Computed properties of WCd12 (Im-3)

This crystal was built from VAl12 (Im-3; itself a constructed crystal) by replacing Al by Cd, then replacing V by W.

r2SCAN: meta-GGA DFT (VASP), gave the structure
PBEsol: plane-wave DFT (GPAW), relaxed for itself
MACE-MPA-0: machine-learned potential, relaxed for itself

Computing times, on virtual CPUs of a shared Intel Xeon server
Method | k-points | One run
r2SCAN (VASP) | 6×6×6 | not given
r2SCAN (GPAW) | 6×6×6 | 11 min on 8 CPUs
PBEsol (GPAW) | 6×6×6 | 2.5 min on 4 CPUs
OFR2 (VASP) | 6×6×6 | not given
MACE-MPA-0 | n/a | under 1 s on 1 CPU
One run is the wall time to compute the 13-atom cell from scratch, at fixed geometry with those k-points, plus any analysis of its bands, orbitals and charges, which differs between methods.

The density of states is a broadened average over interpolated bands, and can be 20% or more from the value at the Fermi level itself.

data_WCd12
_symmetry_space_group_name_H-M 'Im-3'
_symmetry_Int_Tables_number 204
_cell_length_a 8.248
_cell_length_b 8.248
_cell_length_c 8.248
_cell_angle_alpha 90
_cell_angle_beta 90
_cell_angle_gamma 90
loop_
_atom_site_label
_atom_site_fract_x
_atom_site_fract_y
_atom_site_fract_z
Cd1 0 0.3107 0.1814
W1 0 0 0

Formation energy (eV/atom): r2SCAN gives 0.220, PBEsol gives 0.209, MACE-MPA-0 gives 0.208
Volume per atom (Å³): r2SCAN gives 21.58, PBEsol gives 20.59, MACE-MPA-0 gives 22.21
Bulk modulus (GPa): MACE-MPA-0 gives 54
Density of states within 0.4 eV of E_F (states/eV per atom): r2SCAN gives 0.37, PBEsol gives 0.39

It has no band gap in r2SCAN, and the states at the Fermi level are mainly W d and Cd p.

At 0 K, MACE-MPA-0 finds no imaginary vibration at the zone centre. In r2SCAN it is unstable against its elements.